Relaxed structures: F-43m CdSe(100) on Fdd2 Ba3P4(110)

4 cells of CdSe(100) on 1 of Ba3P4(110), with [010] along [001]; the film is strained by +1.2% and −3.9% in the plane and +2.1% along its normal. The learned potential PET-MAD placed the film on the substrate, for up to three pairs of terminations. DFT then relaxed up to 6 Å on each side of the interface, with the rest of the substrate held and the rest of the film rigid, and the same atoms of each slab alone.

The interface (24 Ba, 32 Cd, 32 P and 32 Se atoms), relaxed in r2SCAN+rVV10:
120
Lattice="6.1838 0 0 0 11.7431 0 0 0 61.44" pbc="T T F"
P 0.297 8.518 6.869
Ba 1.533 5.775 7.593
Ba 0.134 11.534 7.581
P 6.12 2.965 8.495
P 4.807 4.76 8.55
P 1.632 8.858 8.565
Ba 4.671 8.109 9.393
Ba 3.097 2.466 9.745
P 4.7 11.541 10.232
P 6.155 1.508 10.291
P 1.533 7.465 10.416
Ba 1.596 10.559 11.371
Ba 0.042 4.645 11.465
P 0.13 7.81 12.118
P 3.222 3.838 12.585
Ba 3.145 7.019 13.224
Ba 4.691 1.049 13.344
P 1.676 0.127 14.344
P 4.6 4.169 14.296
P 3.054 10.128 14.367
Ba 1.549 3.485 15.226
Ba 0.003 9.356 15.226
P 1.676 6.842 16.108
P 3.054 8.584 16.085
P 4.6 2.8 16.156
Ba 4.691 5.92 17.108
Ba 3.145 11.694 17.228
P 3.222 3.132 17.867
P 0.13 10.903 18.334
Ba 0.053 2.341 18.973
Ba 1.599 8.114 19.093
P 1.508 11.234 20.045
P 6.146 5.45 20.116
P 4.768 7.192 20.093
Ba 3.095 4.678 20.975
Ba 4.641 10.55 20.975
P 6.146 3.906 21.834
P 4.768 2.164 21.858
P 1.508 9.865 21.905
Ba 1.599 1.242 22.857
Ba 0.053 7.016 22.977
P 0.13 10.197 23.616
P 3.187 6.294 24.104
Ba 3.144 9.435 24.744
Ba 4.742 3.507 24.786
P 3.123 0.823 25.736
P 1.806 2.609 25.788
P 4.577 6.573 25.824
Ba 0.116 0.134 26.674
Ba 1.567 5.902 26.913
P 4.745 5.045 27.533
P 3.289 11.143 27.498
P 1.781 9.582 28.002
Ba 4.657 8.398 28.494
Ba 3.401 2.321 28.686
P 3.488 5.47 29.278
Se 0.318 2.068 29.431
Se 0.679 7.039 30.034
Cd 1.299 4.412 30.355
Cd 1.671 9.399 30.596
Cd 4.768 6.151 31.394
Cd 5.499 1.072 31.583
Se 3.249 2.13 32.29
Se 3.336 8.094 32.456
Se 0.454 10.735 32.541
Se 0.322 4.715 32.799
Cd 1.885 6.471 34.008
Cd 1.974 0.607 34.054
Cd 4.751 3.287 34.129
Cd 4.962 9.333 34.078
Se 0.323 2.01 35.623
Se 3.415 4.945 35.623
Se 0.323 7.881 35.623
Se 3.415 10.817 35.623
Cd 4.961 0.542 37.183
Cd 1.869 3.478 37.183
Cd 4.961 6.413 37.183
Cd 1.869 9.349 37.183
Se 3.415 2.01 38.743
Se 0.323 4.945 38.743
Se 3.415 7.881 38.743
Se 0.323 10.817 38.743
Cd 1.869 0.542 40.302
Cd 4.961 3.478 40.302
Cd 1.869 6.413 40.302
Cd 4.961 9.349 40.302
Se 0.323 2.01 41.862
Se 3.415 4.945 41.862
Se 0.323 7.881 41.862
Se 3.415 10.817 41.862
Cd 4.961 0.542 43.422
Cd 1.869 3.478 43.422
Cd 4.961 6.413 43.422
Cd 1.869 9.349 43.422
Se 3.415 2.01 44.982
Se 0.323 4.945 44.982
Se 3.415 7.881 44.982
Se 0.323 10.817 44.982
Cd 1.869 0.542 46.541
Cd 4.961 3.478 46.541
Cd 1.869 6.413 46.541
Cd 4.961 9.349 46.541
Se 0.323 2.01 48.101
Se 3.415 4.945 48.101
Se 0.323 7.881 48.101
Se 3.415 10.817 48.101
Cd 4.981 0.551 49.655
Cd 1.849 3.469 49.657
Cd 4.981 6.422 49.655
Cd 1.849 9.34 49.657
Se 3.423 2.01 51.207
Se 0.324 4.952 51.249
Se 3.423 7.882 51.207
Se 0.324 10.823 51.249
Cd 2.232 0.198 52.718
Cd 4.616 3.839 52.717
Cd 2.232 6.07 52.718
Cd 4.616 9.71 52.717
Se 3.393 4.917 54.604
Se 3.393 10.789 54.604

The strained slab of F-43m CdSe(100) alone (32 Cd and 32 Se atoms), relaxed in r2SCAN+rVV10:
64
Lattice="6.1838 0 0 0 11.7431 0 0 0 40.32" pbc="T T F"
Se 0.333 2.025 7.419
Se 0.341 7.881 7.418
Cd 5.325 0.908 9.304
Cd 1.53 3.137 9.306
Cd 5.323 6.776 9.305
Cd 1.528 9.004 9.305
Se 3.424 2.019 10.777
Se 0.332 4.955 10.817
Se 3.425 7.89 10.777
Se 0.332 10.827 10.813
Cd 1.901 0.537 12.368
Cd 4.954 3.494 12.37
Cd 1.902 6.41 12.368
Cd 4.954 9.366 12.369
Se 0.331 2.014 13.921
Se 3.423 4.949 13.921
Se 0.331 7.885 13.921
Se 3.423 10.821 13.921
Cd 4.969 0.546 15.481
Cd 1.877 3.482 15.481
Cd 4.969 6.417 15.481
Cd 1.877 9.353 15.481
Se 3.423 2.014 17.041
Se 0.331 4.949 17.041
Se 3.423 7.885 17.041
Se 0.331 10.821 17.041
Cd 1.877 0.546 18.601
Cd 4.969 3.482 18.601
Cd 1.877 6.417 18.601
Cd 4.969 9.353 18.601
Se 0.331 2.014 20.16
Se 3.423 4.949 20.16
Se 0.331 7.885 20.16
Se 3.423 10.821 20.16
Cd 4.969 0.546 21.72
Cd 1.877 3.482 21.72
Cd 4.969 6.417 21.72
Cd 1.877 9.353 21.72
Se 3.423 2.014 23.28
Se 0.331 4.949 23.28
Se 3.423 7.885 23.28
Se 0.331 10.821 23.28
Cd 1.877 0.546 24.84
Cd 4.969 3.482 24.84
Cd 1.877 6.417 24.84
Cd 4.969 9.353 24.84
Se 0.331 2.014 26.399
Se 3.423 4.949 26.399
Se 0.331 7.885 26.399
Se 3.423 10.821 26.399
Cd 4.989 0.555 27.953
Cd 1.857 3.473 27.955
Cd 4.989 6.426 27.953
Cd 1.857 9.344 27.955
Se 3.431 2.015 29.505
Se 0.332 4.956 29.547
Se 3.431 7.886 29.505
Se 0.332 10.828 29.547
Cd 2.239 0.202 31.016
Cd 4.624 3.843 31.015
Cd 2.239 6.074 31.016
Cd 4.624 9.715 31.015
Se 3.401 4.921 32.902
Se 3.401 10.793 32.902

The interface (24 Ba, 32 Cd, 32 P and 32 Se atoms), relaxed in r2SCAN+rVV10:
120
Lattice="6.1838 0 0 0 11.7431 0 0 0 60.48" pbc="T T F"
P 0.297 8.518 7.157
Ba 1.533 5.775 7.88
Ba 0.134 11.534 7.869
P 6.12 2.965 8.782
P 4.807 4.76 8.838
P 1.632 8.858 8.853
Ba 4.671 8.109 9.681
Ba 3.097 2.466 10.032
P 4.7 11.541 10.519
P 6.155 1.508 10.578
P 1.533 7.465 10.703
Ba 1.596 10.559 11.659
Ba 0.042 4.645 11.752
P 0.13 7.81 12.405
P 3.222 3.838 12.873
Ba 3.145 7.019 13.511
Ba 4.691 1.049 13.632
P 1.676 0.127 14.631
P 4.6 4.169 14.583
P 3.054 10.128 14.654
Ba 1.549 3.485 15.513
Ba 0.003 9.356 15.513
P 4.6 2.8 16.444
P 1.676 6.842 16.396
P 3.054 8.584 16.372
Ba 4.691 5.92 17.395
Ba 3.145 11.694 17.516
P 3.222 3.132 18.154
P 0.13 10.903 18.622
Ba 0.053 2.341 19.26
Ba 1.599 8.114 19.381
P 1.508 11.234 20.332
P 6.146 5.45 20.403
P 4.768 7.192 20.38
Ba 3.095 4.678 21.262
Ba 4.641 10.55 21.262
P 4.768 2.164 22.145
P 6.146 3.906 22.121
P 1.508 9.865 22.193
Ba 1.599 1.242 23.144
Ba 0.053 7.016 23.265
P 0.13 10.197 23.903
P 3.154 6.013 24.341
Ba 3.077 9.395 24.88
Ba 4.891 3.394 25.127
P 4.338 6.936 25.929
P 3.211 0.618 26.05
P 1.965 2.391 26.285
Ba 0.12 11.694 26.817
P 5.866 5.806 26.899
Ba 2.45 5.27 27.664
P 3.222 10.853 27.752
P 1.682 9.213 27.949
P 5.435 4.059 28.269
Ba 4.775 8.28 28.797
Ba 3.425 1.813 29.321
Cd 1.279 10.48 30.135
Cd 0.224 4.791 30.435
Se 0.103 0.985 30.963
Se 2.75 4.248 31.245
Se 6.023 7.143 31.481
Se 3.364 9.742 31.478
Cd 1.45 2.537 32.826
Cd 4.451 5.547 32.9
Cd 4.735 11.488 32.857
Cd 1.594 8.473 32.951
Se 3.049 1.122 34.381
Se 6.083 4.027 34.386
Se 3.024 6.971 34.535
Se 6.152 9.935 34.457
Cd 4.576 2.579 35.998
Cd 1.484 5.515 35.998
Cd 4.576 8.45 35.998
Cd 1.484 11.386 35.998
Se 6.122 1.111 37.558
Se 3.03 4.047 37.558
Se 6.122 6.983 37.558
Se 3.03 9.918 37.558
Cd 1.484 2.579 39.117
Cd 4.576 5.515 39.117
Cd 1.484 8.45 39.117
Cd 4.576 11.386 39.117
Se 3.03 1.111 40.677
Se 6.122 4.047 40.677
Se 3.03 6.983 40.677
Se 6.122 9.918 40.677
Cd 4.576 2.579 42.237
Cd 1.484 5.515 42.237
Cd 4.576 8.45 42.237
Cd 1.484 11.386 42.237
Se 6.122 1.111 43.797
Se 3.03 4.047 43.797
Se 6.122 6.983 43.797
Se 3.03 9.918 43.797
Cd 1.484 2.579 45.356
Cd 4.576 5.515 45.356
Cd 1.484 8.45 45.356
Cd 4.576 11.386 45.356
Se 3.03 1.111 46.916
Se 6.122 4.047 46.916
Se 3.03 6.983 46.916
Se 6.122 9.918 46.916
Cd 4.576 2.579 48.476
Cd 1.484 5.515 48.476
Cd 4.576 8.45 48.476
Cd 1.484 11.386 48.476
Se 6.121 1.129 50.024
Se 3.026 4.023 50.024
Se 6.121 7 50.024
Se 3.026 9.895 50.024
Cd 1.482 2.575 51.634
Cd 4.572 5.514 51.572
Cd 1.482 8.446 51.634
Cd 4.572 11.385 51.572
Se 2.829 0.876 53.195
Se 0.144 4.286 53.189
Se 2.829 6.747 53.195
Se 0.144 10.158 53.189
Cd 4.58 2.58 53.331
Cd 4.58 8.451 53.331

The strained slab of F-43m CdSe(100) alone (32 Cd and 32 Se atoms), relaxed in r2SCAN+rVV10:
64
Lattice="6.1838 0 0 0 11.7431 0 0 0 35.84" pbc="T T F"
Cd 1.485 5.539 6.828
Cd 1.483 11.408 6.828
Se 5.923 1.373 6.964
Se 3.235 3.834 6.96
Se 5.922 7.245 6.963
Se 3.237 9.706 6.96
Cd 4.579 5.538 8.521
Cd 4.58 11.409 8.521
Cd 1.489 2.604 8.585
Cd 1.489 8.476 8.584
Se 3.034 1.113 10.13
Se 6.121 4.091 10.13
Se 3.034 6.985 10.13
Se 6.122 9.962 10.13
Cd 4.577 2.601 11.679
Cd 1.486 5.537 11.679
Cd 4.577 8.473 11.679
Cd 1.486 11.409 11.679
Se 6.123 1.133 13.238
Se 3.032 4.069 13.238
Se 6.123 7.005 13.238
Se 3.032 9.941 13.238
Cd 1.486 2.601 14.798
Cd 4.577 5.537 14.798
Cd 1.486 8.473 14.798
Cd 4.577 11.409 14.798
Se 3.032 1.133 16.358
Se 6.123 4.069 16.358
Se 3.032 7.005 16.358
Se 6.123 9.941 16.358
Cd 4.577 2.601 17.918
Cd 1.486 5.537 17.918
Cd 4.577 8.473 17.918
Cd 1.486 11.409 17.918
Se 6.123 1.133 19.477
Se 3.032 4.069 19.477
Se 6.123 7.005 19.477
Se 3.032 9.941 19.477
Cd 1.486 2.601 21.037
Cd 4.577 5.537 21.037
Cd 1.486 8.473 21.037
Cd 4.577 11.409 21.037
Se 3.032 1.133 22.597
Se 6.123 4.069 22.597
Se 3.032 7.005 22.597
Se 6.123 9.941 22.597
Cd 4.577 2.601 24.157
Cd 1.486 5.537 24.157
Cd 4.577 8.473 24.157
Cd 1.486 11.409 24.157
Se 6.122 1.151 25.705
Se 3.027 4.046 25.705
Se 6.122 7.023 25.705
Se 3.027 9.918 25.705
Cd 1.483 2.597 27.314
Cd 4.574 5.536 27.253
Cd 1.483 8.469 27.314
Cd 4.574 11.408 27.253
Se 2.83 0.898 28.876
Se 0.145 4.309 28.87
Se 2.83 6.77 28.876
Se 0.145 10.18 28.87
Cd 4.582 2.602 29.012
Cd 4.582 8.474 29.012
